Relaxed crystal structures

SrPd3B (Pm-3m), no spin, relaxed in r2SCAN:
{"group": "Pm-3m", "cell": {"a": 4.359}, "sites": [["Sr", "1a", 0, 0, 0], ["B", "1b", 0.5, 0.5, 0.5], ["Pd", "3c", 0, 0.5, 0.5]]}

EuTe (Pm-3m), relaxed in r2SCAN:
{"group": "Pm-3m", "cell": {"a": 4.002}, "sites": [["Eu", "1a", 0, 0, 0], ["Te", "1b", 0.5, 0.5, 0.5]]}

EuAl3 (Pm-3m), relaxed in r2SCAN:
{"group": "Pm-3m", "cell": {"a": 4.322}, "sites": [["Eu", "1a", 0, 0, 0], ["Al", "3c", 0, 0.5, 0.5]]}

CaAl3 (Pm-3m), no spin, relaxed in r2SCAN:
{"group": "Pm-3m", "cell": {"a": 4.282}, "sites": [["Ca", "1a", 0, 0, 0], ["Al", "3c", 0, 0.5, 0.5]]}

EuAl3B (Pm-3m), relaxed in r2SCAN:
{"group": "Pm-3m", "cell": {"a": 4.473}, "sites": [["Eu", "1a", 0, 0, 0], ["B", "1b", 0.5, 0.5, 0.5], ["Al", "3c", 0, 0.5, 0.5]]}

EuGa3 (Pm-3m), relaxed in r2SCAN:
{"group": "Pm-3m", "cell": {"a": 4.328}, "sites": [["Eu", "1a", 0, 0, 0], ["Ga", "3c", 0, 0.5, 0.5]]}

EuTl3 (Pm-3m), relaxed in r2SCAN:
{"group": "Pm-3m", "cell": {"a": 4.851}, "sites": [["Eu", "1a", 0, 0, 0], ["Tl", "3c", 0, 0.5, 0.5]]}

MgAl3 (Pm-3m), no spin, relaxed in r2SCAN:
{"group": "Pm-3m", "cell": {"a": 4.104}, "sites": [["Mg", "1a", 0, 0, 0], ["Al", "3c", 0, 0.5, 0.5]]}
